Relaxed surfaces of GeSnTh2Te2 (Pmm2)

Miller indices refer to the conventional cell with roughly a = 4.3 Å, b = 18.8 Å, c = 4.3 Å. A slab's termination, or an adsorbate's site, needn't be the most stable one. Unless it was free, the lattice is the bulk crystal's, which may come from another functional.

A (010) slab (2 Ge, 2 Sn, 4 Te and 4 Th atoms), relaxed in r2SCAN with the first 4 atoms held:
12
Lattice="4.2836 0 0 0 4.3294 0 0 0 31.9069" pbc="T T F"
Th 0 4.326 13.433
Te 2.142 2.164 14.609
Te 0 4.327 16.885
Th 2.142 2.164 17.973
Te 2.142 2.184 7.722
Th 0 0.018 8.996
Ge 2.142 0.334 11.219
Ge 0 2.099 11.218
Sn 0 2.165 20.495
Sn 2.142 4.327 20.495
Th 2.142 2.163 22.982
Te 0 4.327 24.186
